Relaxed structures from a DFT study of the C54 TiSi2(001) / 7.7 Cl atoms per nm² / bcc Mo(110) junction

They can include metastable forms and reference structures, such as a clean host or a free molecule. Learned potentials proposed many of the starting structures, and made any amorphous part.

The stack (Cl6Mo58Si48Ti24), relaxed in r2SCAN under constraints:
136
Lattice="8.2254 0 0 0.3278 9.4739 0 0 0 38" pbc="T T F"
Si 0.713 1.214 6.5
Si 3.481 1.155 6.5
Ti 6.21 1.184 6.507
Si 7.676 3.523 6.5
Ti 2.179 3.553 6.507
Si 4.908 3.582 6.5
Si 3.645 5.892 6.5
Ti 6.374 5.921 6.507
Si 0.877 5.951 6.5
Ti 2.343 8.29 6.507
Si 5.072 8.319 6.5
Si 7.84 8.26 6.5
Ti 0 0 8.623
Si 2.729 0.03 8.63
Si 1.466 2.339 8.63
Ti 4.195 2.368 8.623
Si 6.923 2.398 8.63
Ti 0.164 4.737 8.623
Si 5.661 4.707 8.63
Si 2.893 4.767 8.63
Si 1.63 7.076 8.63
Ti 4.359 7.105 8.623
Si 7.087 7.135 8.63
Si 5.824 9.444 8.63
Si 6.833 0.006 10.734
Ti 0.09 2.385 10.748
Si 2.821 2.428 10.775
Si 5.592 2.369 10.759
Si 1.556 4.71 10.797
Ti 4.284 4.748 10.79
Si 7.004 4.783 10.8
Si 5.737 7.042 10.776
Si 2.962 7.136 10.8
Ti 8.47 7.099 10.791
Si 1.708 9.426 10.776
Ti 4.429 9.456 10.768
Si 4.866 1.219 12.813
Si 7.54 1.15 12.775
Ti 2.109 1.192 12.873
Si 3.595 3.535 12.922
Si 0.78 3.578 12.905
Si 5 5.968 12.948
Si 0.963 8.301 12.942
Ti 6.438 8.293 12.871
Ti 6.298 3.553 12.959
Ti 2.271 5.916 12.974
Si 7.752 5.898 12.955
Si 3.72 8.266 12.96
Si 0.538 1.165 14.781
Si 3.672 1.236 14.868
Ti 6.239 1.222 15.013
Ti 2.201 3.543 15.021
Si 7.775 8.285 14.974
Si 3.704 5.818 15.13
Si 0.844 5.893 15.108
Si 5.046 8.403 15.057
Si 4.953 3.496 15.231
Si 7.685 3.478 15.168
Ti 6.375 5.884 15.166
Ti 2.297 8.282 15.161
Si 2.301 6.282 17.181
Mo 4.496 7.205 17.17
Mo 8.361 7.244 17.179
Cl 6.548 1.025 17.271
Cl 2.22 2.714 17.275
Ti 0.475 4.512 17.341
Cl 1.437 9.367 17.299
Ti 3.981 4.43 17.505
Mo 6.325 3.391 17.63
Si 6.422 5.875 17.715
Cl 4.52 9.281 18.372
Ti 2.419 8.26 19.165
Ti 6.284 7.753 19.524
Si 3.977 6.405 19.746
Si 0.466 6.462 19.659
Si 4.943 2.837 19.767
Cl 7.222 0.256 19.899
Si 8.274 3.834 19.85
Si 2.745 4.288 19.898
Si 6.054 5.025 19.857
Cl 2.038 1.076 19.974
Mo 2.18 6.633 21.671
Mo 5.686 0.648 21.799
Mo 3.567 2.322 21.784
Mo 6.605 3.199 21.815
Mo 7.441 5.765 21.785
Mo 5.124 7.456 21.848
Mo 8.184 8.267 21.756
Mo 0.499 1.543 21.863
Mo 4.413 4.855 21.853
Mo 3.022 9.138 21.872
Mo 1.396 4.038 21.951
Mo 4.187 0.15 24.007
Mo 7.189 1.001 23.971
Mo 1.974 1.863 24.016
Mo 5.009 2.722 24.02
Mo 5.882 5.318 24.033
Mo 0.684 6.181 24.022
Mo 3.689 7.027 24.035
Mo 6.725 7.9 23.982
Mo 1.506 8.752 23.964
Mo 8.023 3.604 24.066
Mo 2.869 4.462 24.065
Mo 5.706 0.569 26.219
Mo 0.501 1.429 26.227
Mo 3.528 2.288 26.239
Mo 6.55 3.151 26.233
Mo 1.346 4.014 26.244
Mo 4.371 4.877 26.241
Mo 7.382 5.756 26.233
Mo 2.175 6.61 26.229
Mo 5.192 7.465 26.233
Mo 8.211 8.328 26.227
Mo 3.007 9.188 26.226
Mo 4.194 0.141 28.452
Mo 7.215 1.002 28.452
Mo 2.01 1.863 28.452
Mo 5.031 2.724 28.452
Mo 8.052 3.586 28.452
Mo 2.847 4.447 28.452
Mo 5.868 5.308 28.452
Mo 0.664 6.169 28.452
Mo 3.685 7.031 28.452
Mo 6.705 7.892 28.452
Mo 1.501 8.753 28.452
Mo 5.704 0.571 30.669
Mo 0.5 1.433 30.669
Mo 3.521 2.294 30.669
Mo 6.542 3.155 30.669
Mo 1.337 4.016 30.669
Mo 4.358 4.878 30.669
Mo 7.379 5.739 30.669
Mo 2.174 6.6 30.669
Mo 5.195 7.461 30.669
Mo 8.216 8.323 30.669
Mo 3.011 9.184 30.669

The stack (Cl6Mo58Si48Ti24), relaxed in r2SCAN under constraints:
136
Lattice="8.2254 0 0 0.3278 9.4739 0 0 0 38" pbc="T T F"
Si 0.713 1.214 6.5
Si 3.481 1.155 6.5
Ti 6.21 1.184 6.507
Si 7.676 3.523 6.5
Ti 2.179 3.553 6.507
Si 4.908 3.582 6.5
Si 3.645 5.892 6.5
Ti 6.374 5.921 6.507
Si 0.877 5.951 6.5
Ti 2.343 8.29 6.507
Si 5.072 8.319 6.5
Si 7.84 8.26 6.5
Ti 0 0 8.623
Si 2.729 0.03 8.63
Si 1.466 2.339 8.63
Ti 4.195 2.368 8.623
Si 6.923 2.398 8.63
Ti 0.164 4.737 8.623
Si 5.661 4.707 8.63
Si 2.893 4.767 8.63
Si 1.63 7.076 8.63
Ti 4.359 7.105 8.623
Si 7.087 7.135 8.63
Si 5.824 9.444 8.63
Si 6.834 0.003 10.735
Ti 0.09 2.384 10.749
Si 2.821 2.426 10.775
Si 5.592 2.367 10.759
Si 1.556 4.709 10.798
Ti 4.283 4.747 10.79
Si 7.004 4.781 10.801
Si 5.737 7.04 10.778
Si 2.963 7.133 10.801
Ti 8.469 7.098 10.792
Si 1.707 9.425 10.776
Ti 4.429 9.455 10.768
Si 4.863 1.219 12.814
Si 7.538 1.151 12.776
Ti 2.108 1.191 12.874
Si 3.594 3.535 12.924
Si 0.779 3.577 12.906
Si 0.962 8.3 12.943
Ti 6.437 8.292 12.873
Ti 6.296 3.552 12.96
Ti 2.27 5.915 12.976
Si 7.749 5.898 12.957
Si 4.999 5.966 12.95
Si 3.719 8.266 12.961
Si 0.536 1.159 14.781
Si 3.669 1.232 14.869
Ti 6.238 1.222 15.015
Ti 2.2 3.542 15.022
Si 7.772 8.283 14.977
Si 3.701 5.818 15.134
Si 0.844 5.891 15.111
Si 5.046 8.4 15.059
Si 4.95 3.494 15.233
Si 7.683 3.475 15.169
Ti 6.374 5.88 15.17
Ti 2.296 8.28 15.163
Si 2.3 6.278 17.192
Mo 4.493 7.205 17.172
Mo 8.361 7.243 17.182
Cl 6.543 1.024 17.274
Cl 2.218 2.711 17.275
Ti 0.473 4.508 17.344
Cl 1.433 9.366 17.301
Ti 3.977 4.425 17.51
Mo 6.323 3.391 17.628
Si 6.421 5.877 17.719
Cl 4.514 9.282 18.373
Ti 2.414 8.26 19.168
Ti 6.28 7.753 19.527
Si 3.969 6.402 19.741
Si 0.461 6.458 19.661
Si 4.935 2.834 19.768
Cl 7.22 0.258 19.904
Si 8.257 3.822 19.85
Si 2.738 4.285 19.898
Si 6.044 5.025 19.858
Cl 2.034 1.076 19.978
Mo 2.172 6.632 21.673
Mo 5.675 0.647 21.801
Mo 3.555 2.32 21.785
Mo 6.592 3.198 21.819
Mo 7.43 5.763 21.786
Mo 5.115 7.455 21.846
Mo 8.175 8.265 21.758
Mo 0.486 1.544 21.862
Mo 1.384 4.039 21.949
Mo 4.403 4.855 21.855
Mo 3.013 9.136 21.875
Mo 4.177 0.148 24.007
Mo 7.178 0.999 23.971
Mo 1.964 1.862 24.015
Mo 4.998 2.72 24.02
Mo 5.872 5.316 24.033
Mo 0.672 6.179 24.022
Mo 3.68 7.024 24.036
Mo 6.714 7.898 23.98
Mo 1.495 8.751 23.964
Mo 8.014 3.602 24.065
Mo 2.857 4.46 24.062
Mo 5.694 0.569 26.217
Mo 0.49 1.429 26.225
Mo 3.516 2.288 26.237
Mo 6.538 3.151 26.231
Mo 1.335 4.014 26.242
Mo 4.359 4.877 26.238
Mo 7.371 5.756 26.232
Mo 2.163 6.611 26.227
Mo 5.181 7.465 26.231
Mo 8.198 8.328 26.225
Mo 2.996 9.188 26.225
Mo 4.182 0.14 28.45
Mo 7.203 1.002 28.45
Mo 1.998 1.863 28.45
Mo 5.019 2.724 28.45
Mo 8.04 3.585 28.45
Mo 2.835 4.447 28.45
Mo 5.856 5.308 28.45
Mo 0.652 6.169 28.45
Mo 3.673 7.03 28.45
Mo 6.693 7.892 28.45
Mo 1.489 8.753 28.45
Mo 5.692 0.571 30.667
Mo 0.488 1.432 30.667
Mo 3.509 2.294 30.667
Mo 6.53 3.155 30.667
Mo 1.325 4.016 30.667
Mo 4.346 4.877 30.667
Mo 7.367 5.739 30.667
Mo 2.162 6.6 30.667
Mo 5.183 7.461 30.667
Mo 8.204 8.322 30.667
Mo 2.999 9.184 30.667

The stack (Cl6Mo58Si48Ti24), relaxed in r2SCAN under constraints:
136
Lattice="8.2254 0 0 0.3278 9.4739 0 0 0 38" pbc="T T F"
Si 0.713 1.214 6.5
Si 3.481 1.155 6.5
Ti 6.21 1.184 6.507
Si 7.676 3.523 6.5
Ti 2.179 3.553 6.507
Si 4.908 3.582 6.5
Si 3.645 5.892 6.5
Ti 6.374 5.921 6.507
Si 0.877 5.951 6.5
Ti 2.343 8.29 6.507
Si 5.072 8.319 6.5
Si 7.84 8.26 6.5
Ti 0 0 8.623
Si 2.729 0.03 8.63
Si 1.466 2.339 8.63
Ti 4.195 2.368 8.623
Si 6.923 2.398 8.63
Ti 0.164 4.737 8.623
Si 5.661 4.707 8.63
Si 2.893 4.767 8.63
Si 1.63 7.076 8.63
Ti 4.359 7.105 8.623
Si 7.087 7.135 8.63
Si 5.824 9.444 8.63
Si 6.844 0.031 10.733
Ti 0.091 2.384 10.759
Si 2.822 2.421 10.776
Si 5.595 2.387 10.755
Si 1.553 4.699 10.804
Ti 4.281 4.747 10.791
Si 7.007 4.785 10.8
Si 5.73 7.039 10.773
Si 2.961 7.13 10.797
Ti 8.464 7.101 10.796
Si 1.713 9.426 10.77
Ti 4.433 9.456 10.755
Si 4.915 1.213 12.774
Si 7.573 1.156 12.821
Ti 6.469 8.291 12.838
Ti 2.083 1.196 12.882
Si 0.764 3.587 12.922
Si 3.571 3.551 12.919
Si 0.952 8.309 12.932
Si 3.718 8.281 12.925
Ti 6.307 3.561 12.953
Ti 2.247 5.925 12.979
Si 7.751 5.89 12.978
Si 4.993 5.954 12.955
Si 3.676 1.317 14.77
Si 0.532 1.165 14.881
Si 5.146 8.362 14.941
Ti 6.188 1.207 15.03
Ti 2.188 3.572 15.034
Si 7.808 8.33 15.002
Si 4.931 3.551 15.146
Si 3.647 5.876 15.109
Ti 2.325 8.273 15.102
Si 0.824 5.928 15.162
Ti 6.366 5.893 15.175
Si 7.646 3.432 15.25
Mo 4.479 7.253 17.074
Cl 3.123 9.355 17.121
Mo 8.205 7.308 17.229
Cl 5.635 0.99 17.313
Cl 2.204 2.873 17.329
Si 2.211 6.365 17.323
Ti 0.415 4.571 17.413
Ti 4.048 4.551 17.379
Mo 6.273 3.338 17.66
Si 6.345 5.853 17.79
Cl 0.069 0.027 18.266
Ti 2.397 8.095 19.222
Ti 6.338 8.839 19.282
Si 4.787 6.702 19.627
Cl 3.846 0.385 19.726
Si 2.158 5.443 19.688
Si 4.487 3.713 19.847
Si 7.176 4.401 19.833
Si 8.204 6.993 19.79
Si 6.501 2.04 19.916
Cl 1.448 2.075 20.059
Mo 6.529 6.688 21.638
Mo 2.746 3.3 21.731
Mo 0.54 5.05 21.704
Mo 3.606 5.837 21.699
Mo 4.436 8.387 21.696
Mo 7.458 9.286 21.681
Mo 4.905 1.554 21.757
Mo 8.023 2.452 21.803
Mo 1.386 7.574 21.777
Mo 1.901 0.582 21.887
Mo 5.801 4.092 21.902
Mo 0.417 0.246 23.937
Mo 8.121 7.13 23.941
Mo 5.958 8.842 23.899
Mo 3.418 1.085 23.951
Mo 6.445 1.944 23.981
Mo 1.256 2.839 23.992
Mo 4.257 3.687 23.997
Mo 7.312 4.55 23.999
Mo 2.092 5.403 23.96
Mo 5.107 6.271 23.956
Mo 2.952 7.955 23.967
Mo 1.92 0.654 26.165
Mo 4.948 1.512 26.174
Mo 7.971 2.381 26.183
Mo 2.761 3.242 26.179
Mo 5.785 4.107 26.183
Mo 0.579 4.981 26.175
Mo 3.601 5.828 26.182
Mo 6.612 6.699 26.162
Mo 1.407 7.557 26.169
Mo 4.429 8.415 26.166
Mo 7.448 9.265 26.178
Mo 0.414 0.233 28.396
Mo 3.435 1.094 28.396
Mo 6.455 1.955 28.396
Mo 1.251 2.817 28.396
Mo 4.272 3.678 28.396
Mo 7.293 4.539 28.396
Mo 2.088 5.4 28.396
Mo 5.109 6.262 28.396
Mo 8.13 7.123 28.396
Mo 2.925 7.984 28.396
Mo 5.946 8.845 28.396
Mo 1.924 0.663 30.613
Mo 4.945 1.525 30.613
Mo 7.966 2.386 30.613
Mo 2.761 3.247 30.613
Mo 5.782 4.108 30.613
Mo 0.578 4.97 30.613
Mo 3.598 5.831 30.613
Mo 6.619 6.692 30.613
Mo 1.415 7.553 30.613
Mo 4.436 8.415 30.613
Mo 7.456 9.276 30.613

The stack (Cl6Mo57Si48Ti24), relaxed in r2SCAN under constraints:
135
Lattice="8.2254 0 0 0.3278 9.4739 0 0 0 38" pbc="T T F"
Si 0.713 1.214 6.5
Si 3.481 1.155 6.5
Ti 6.21 1.184 6.507
Si 7.676 3.523 6.5
Ti 2.179 3.553 6.507
Si 4.908 3.582 6.5
Si 3.645 5.892 6.5
Ti 6.374 5.921 6.507
Si 0.877 5.951 6.5
Ti 2.343 8.29 6.507
Si 5.072 8.319 6.5
Si 7.84 8.26 6.5
Ti 0 0 8.623
Si 2.729 0.03 8.63
Si 1.466 2.339 8.63
Ti 4.195 2.368 8.623
Si 6.923 2.398 8.63
Ti 0.164 4.737 8.623
Si 5.661 4.707 8.63
Si 2.893 4.767 8.63
Si 1.63 7.076 8.63
Ti 4.359 7.105 8.623
Si 7.087 7.135 8.63
Si 5.824 9.444 8.63
Si 6.834 -0.001 10.742
Si 5.581 2.349 10.747
Ti 0.084 2.378 10.745
Si 2.814 2.414 10.762
Si 1.57 4.734 10.778
Ti 4.28 4.742 10.789
Si 7.013 4.787 10.788
Si 5.731 7.04 10.778
Ti 0.245 7.105 10.802
Si 2.967 7.148 10.802
Si 1.704 9.42 10.789
Ti 4.43 9.457 10.779
Si 4.874 1.215 12.84
Si 7.526 1.152 12.791
Si 0.838 3.572 12.843
Ti 2.119 1.187 12.879
Si 3.573 3.538 12.913
Ti 6.283 3.543 12.888
Si 4.99 5.949 12.947
Ti 6.44 8.275 12.877
Ti 2.263 5.942 12.972
Si 7.748 5.902 12.965
Si 0.947 8.311 12.98
Si 3.728 8.27 12.976
Si 0.544 1.13 14.782
Si 3.685 1.193 14.901
Si 7.785 3.591 14.889
Ti 2.171 3.539 15.021
Si 4.837 3.562 15.022
Si 7.718 8.321 15.04
Ti 6.253 1.256 15.084
Si 0.872 5.913 15.139
Si 5.087 8.399 15.074
Si 3.661 5.837 15.17
Ti 6.358 5.851 15.155
Ti 2.303 8.268 15.185
Ti 0.358 4.359 17.203
Mo 4.562 7.165 17.183
Mo 8.325 7.189 17.187
Cl 6.857 2.199 17.275
Cl 2.238 2.719 17.293
Si 2.297 6.215 17.313
Cl 1.355 9.339 17.334
Ti 4.015 4.42 17.493
Si 6.436 5.716 17.748
Cl 4.731 9.375 18.219
Ti 2.604 8.372 19.129
Ti 6.388 7.84 19.433
Si 0.582 6.689 19.734
Cl 7.216 0.398 19.751
Si 4.082 6.492 19.761
Cl 2.146 1.179 19.935
Si 5.036 3.013 19.86
Si 0.213 4.02 19.913
Si 2.926 4.348 19.947
Si 6.204 5.126 19.958
Mo 2.302 6.851 21.685
Mo 8.287 8.51 21.723
Mo 5.814 0.839 21.77
Mo 6.737 3.37 21.831
Mo 7.569 5.977 21.832
Mo 5.243 7.638 21.828
Mo 0.632 1.735 21.865
Mo 3.673 2.503 21.88
Mo 4.519 5.043 21.901
Mo 3.143 9.333 21.878
Mo 1.533 4.241 21.985
Mo 4.317 0.33 24.016
Mo 7.315 1.194 23.97
Mo 2.094 2.048 24.042
Mo 5.137 2.908 24.046
Mo 0.807 6.39 24.035
Mo 3.816 7.225 24.048
Mo 6.841 8.105 23.982
Mo 1.627 8.949 23.978
Mo 8.161 3.802 24.093
Mo 2.994 4.665 24.098
Mo 6.012 5.511 24.06
Mo 5.833 0.765 26.233
Mo 0.628 1.627 26.242
Mo 2.301 6.815 26.246
Mo 5.32 7.666 26.246
Mo 8.334 8.529 26.236
Mo 3.134 9.385 26.242
Mo 3.654 2.482 26.255
Mo 6.678 3.344 26.251
Mo 1.468 4.215 26.263
Mo 4.496 5.076 26.26
Mo 7.509 5.959 26.251
Mo 4.319 0.341 28.468
Mo 7.34 1.202 28.468
Mo 2.135 2.063 28.468
Mo 5.156 2.924 28.468
Mo 8.177 3.786 28.468
Mo 2.973 4.647 28.468
Mo 5.993 5.508 28.468
Mo 0.789 6.369 28.468
Mo 3.81 7.231 28.468
Mo 6.831 8.092 28.468
Mo 1.626 8.953 28.468
Mo 5.83 0.771 30.685
Mo 0.625 1.633 30.685
Mo 3.646 2.494 30.685
Mo 6.667 3.355 30.685
Mo 1.462 4.216 30.685
Mo 4.483 5.078 30.685
Mo 7.504 5.939 30.685
Mo 2.299 6.8 30.685
Mo 5.32 7.661 30.685
Mo 8.341 8.523 30.685
Mo 3.137 9.384 30.685

The stack (Cl6Mo58Si46Ti23), relaxed in r2SCAN under constraints:
133
Lattice="8.2254 0 0 0.3278 9.4739 0 0 0 38" pbc="T T F"
Si 0.713 1.214 6.5
Si 3.481 1.155 6.5
Ti 6.21 1.184 6.507
Si 7.676 3.523 6.5
Ti 2.179 3.553 6.507
Si 4.908 3.582 6.5
Si 3.645 5.892 6.5
Ti 6.374 5.921 6.507
Si 0.877 5.951 6.5
Ti 2.343 8.29 6.507
Si 5.072 8.319 6.5
Si 7.84 8.26 6.5
Ti 0 0 8.623
Si 2.729 0.03 8.63
Si 1.466 2.339 8.63
Ti 4.195 2.368 8.623
Si 6.923 2.398 8.63
Ti 0.164 4.737 8.623
Si 5.661 4.707 8.63
Si 2.893 4.767 8.63
Si 1.63 7.076 8.63
Ti 4.359 7.105 8.623
Si 7.087 7.135 8.63
Si 5.824 9.444 8.63
Si 5.586 2.352 10.749
Si 6.857 0.059 10.763
Ti 0.088 2.38 10.759
Si 2.815 2.405 10.779
Si 1.555 4.709 10.802
Ti 4.284 4.745 10.782
Si 7.011 4.788 10.78
Si 5.739 7.049 10.769
Si 2.958 7.14 10.798
Ti 8.47 7.121 10.806
Si 1.714 9.431 10.776
Ti 4.426 9.448 10.758
Si 4.831 1.215 12.81
Ti 6.421 8.308 12.847
Ti 2.084 1.198 12.892
Si 7.627 1.164 12.861
Si 3.584 3.54 12.9
Si 0.791 3.554 12.922
Ti 6.296 3.554 12.884
Si 7.745 5.905 12.947
Si 5.008 5.956 12.946
Si 3.718 8.262 12.947
Ti 2.27 5.917 12.97
Si 0.955 8.352 12.988
Si 3.611 1.182 14.873
Ti 6.228 1.208 14.955
Si 7.697 3.494 15.039
Ti 2.235 3.578 15.013
Si 7.663 8.121 14.951
Si 5.055 8.399 15.017
Si 4.93 3.446 15.085
Si 3.714 5.838 15.097
Si 0.837 5.857 15.092
Ti 6.376 5.808 15.182
Ti 2.311 8.255 15.159
Mo 4.579 7.175 17.112
Mo 8.36 7.186 17.137
Cl 6.629 0.899 17.178
Si 2.342 6.238 17.206
Cl 2.258 2.742 17.259
Mo 6.406 3.278 17.289
Ti 0.472 4.448 17.306
Cl 1.508 9.27 17.274
Ti 4.107 4.429 17.363
Si 6.444 5.715 17.794
Cl 4.416 9.343 18.253
Ti 2.663 7.984 19.124
Si 2.295 5.14 19.59
Si 4.919 6.405 19.598
Si 8.376 6.659 19.63
Si 4.788 3.279 19.669
Si 7.35 3.642 19.659
Cl 1.772 1.279 19.834
Cl 6.864 0.405 19.924
Mo 8.257 1.8 21.52
Mo 0.783 4.352 21.508
Mo 6.793 6.005 21.524
Mo 5.198 0.887 21.647
Mo 3.045 2.538 21.561
Mo 3.84 5.133 21.587
Mo 1.668 6.89 21.624
Mo 4.635 7.764 21.69
Mo 7.724 8.453 21.721
Mo 2.572 9.341 21.723
Mo 6.039 3.423 21.773
Mo 3.67 0.42 23.833
Mo 6.681 1.242 23.807
Mo 1.477 2.137 23.791
Mo 2.339 4.683 23.803
Mo 5.365 5.553 23.84
Mo 8.398 6.381 23.842
Mo 6.211 8.137 23.819
Mo 0.98 9.024 23.801
Mo 4.494 2.984 23.866
Mo 7.568 3.838 23.85
Mo 3.199 7.257 23.856
Mo 5.202 0.816 26.05
Mo 8.226 1.68 26.04
Mo 3.011 2.544 26.047
Mo 6.042 3.393 26.041
Mo 0.837 4.259 26.044
Mo 3.855 5.121 26.048
Mo 6.87 5.991 26.04
Mo 1.662 6.849 26.033
Mo 7.704 8.569 26.038
Mo 2.503 9.433 26.04
Mo 4.682 7.712 26.05
Mo 3.687 0.386 28.264
Mo 6.708 1.247 28.264
Mo 1.503 2.108 28.264
Mo 4.524 2.97 28.264
Mo 7.545 3.831 28.264
Mo 2.34 4.692 28.264
Mo 5.361 5.553 28.264
Mo 8.382 6.415 28.264
Mo 3.177 7.276 28.264
Mo 6.198 8.137 28.264
Mo 0.994 8.998 28.264
Mo 5.197 0.816 30.481
Mo 8.218 1.678 30.481
Mo 3.014 2.539 30.481
Mo 6.034 3.4 30.481
Mo 0.83 4.261 30.481
Mo 3.851 5.123 30.481
Mo 6.872 5.984 30.481
Mo 1.667 6.845 30.481
Mo 4.688 7.707 30.481
Mo 7.709 8.568 30.481
Mo 2.504 9.429 30.481

The stack (Cl6Mo57Si46Ti23), relaxed in r2SCAN under constraints:
132
Lattice="8.2254 0 0 0.3278 9.4739 0 0 0 38" pbc="T T F"
Si 0.713 1.214 6.5
Si 3.481 1.155 6.5
Ti 6.21 1.184 6.507
Si 7.676 3.523 6.5
Ti 2.179 3.553 6.507
Si 4.908 3.582 6.5
Si 3.645 5.892 6.5
Ti 6.374 5.921 6.507
Si 0.877 5.951 6.5
Ti 2.343 8.29 6.507
Si 5.072 8.319 6.5
Si 7.84 8.26 6.5
Ti 0 0 8.623
Si 2.729 0.03 8.63
Si 1.466 2.339 8.63
Ti 4.195 2.368 8.623
Si 6.923 2.398 8.63
Ti 0.164 4.737 8.623
Si 5.661 4.707 8.63
Si 2.893 4.767 8.63
Si 1.63 7.076 8.63
Ti 4.359 7.105 8.623
Si 7.087 7.135 8.63
Si 5.824 9.444 8.63
Si 5.586 2.353 10.696
Si 6.862 0.068 10.824
Ti 0.088 2.368 10.778
Si 2.809 2.396 10.763
Si 1.54 4.688 10.808
Ti 4.277 4.729 10.792
Si 7.027 4.801 10.751
Si 2.952 7.125 10.792
Si 5.741 7.07 10.783
Ti 8.468 7.119 10.809
Si 1.707 9.421 10.784
Ti 4.425 9.452 10.776
Si 4.993 1.229 12.729
Ti 6.281 3.561 12.773
Ti 2.117 1.161 12.89
Si 3.549 3.509 12.896
Si 4.999 5.944 12.948
Si 7.74 5.89 12.943
Si 3.724 8.17 12.911
Ti 6.426 8.284 12.919
Si 7.677 1.176 13.019
Si 0.795 3.51 12.972
Ti 2.258 5.903 12.956
Si 0.929 8.35 12.995
Si 7.499 3.512 14.9
Si 4.967 3.674 14.887
Cl 3.037 1.073 15.096
Ti 6.058 1.191 15.068
Ti 2.216 3.488 15.141
Si 0.854 5.816 15.078
Si 3.691 5.79 15.107
Ti 2.341 8.151 15.112
Si 5.143 8.256 15.105
Si 7.791 8.388 15.144
Ti 6.392 5.96 15.184
Cl 1.187 2.284 17.049
Ti 8.264 4.375 17.089
Mo 0.498 7.148 17.239
Mo 4.215 7.125 17.184
Ti 4.712 4.344 17.266
Si 2.343 5.349 17.262
Ti 6.388 8.63 17.376
Cl 2.375 8.82 17.431
Cl 5.741 1.495 17.486
Si 6.462 6.095 17.783
Si 6.203 4.312 19.51
Si 3.911 5.57 19.488
Si 7.506 7.681 19.503
Cl 3.299 1.999 19.565
Si 0.703 4.461 19.627
Si 1.628 6.909 19.615
Si 4.786 7.969 19.558
Cl 0.123 1.158 19.668
Mo 1.538 2.48 21.31
Mo 4.545 3.269 21.411
Mo 3.768 0.587 21.484
Mo 6.776 1.6 21.546
Mo 2.358 5.016 21.471
Mo 5.389 5.894 21.525
Mo 3.18 7.604 21.505
Mo 6.233 8.455 21.54
Mo 1.031 9.182 21.533
Mo 7.514 4.135 21.64
Mo 8.386 6.633 21.619
Mo 2.195 0.277 23.613
Mo 3.035 2.832 23.635
Mo 5.203 1.125 23.663
Mo 8.229 1.949 23.674
Mo 6.028 3.691 23.736
Mo 3.885 5.406 23.697
Mo 4.726 7.995 23.746
Mo 7.756 8.861 23.706
Mo 0.876 4.518 23.76
Mo 6.884 6.281 23.765
Mo 1.704 7.109 23.752
Mo 3.714 0.68 25.908
Mo 6.741 1.531 25.92
Mo 1.547 2.378 25.912
Mo 4.55 3.247 25.914
Mo 7.578 4.101 25.92
Mo 2.377 4.964 25.925
Mo 5.388 5.833 25.934
Mo 8.41 6.702 25.93
Mo 3.202 7.578 25.91
Mo 6.22 8.438 25.925
Mo 1.021 9.288 25.915
Mo 2.204 0.239 28.14
Mo 5.225 1.1 28.14
Mo 8.246 1.962 28.14
Mo 3.041 2.823 28.14
Mo 6.062 3.684 28.14
Mo 0.858 4.545 28.14
Mo 3.879 5.407 28.14
Mo 6.899 6.268 28.14
Mo 1.695 7.129 28.14
Mo 4.716 7.99 28.14
Mo 7.737 8.852 28.14
Mo 3.715 0.67 30.357
Mo 6.736 1.531 30.357
Mo 1.531 2.392 30.357
Mo 4.552 3.253 30.357
Mo 7.573 4.115 30.357
Mo 2.368 4.976 30.357
Mo 5.389 5.837 30.357
Mo 8.41 6.699 30.357
Mo 3.205 7.56 30.357
Mo 6.226 8.421 30.357
Mo 1.022 9.282 30.357
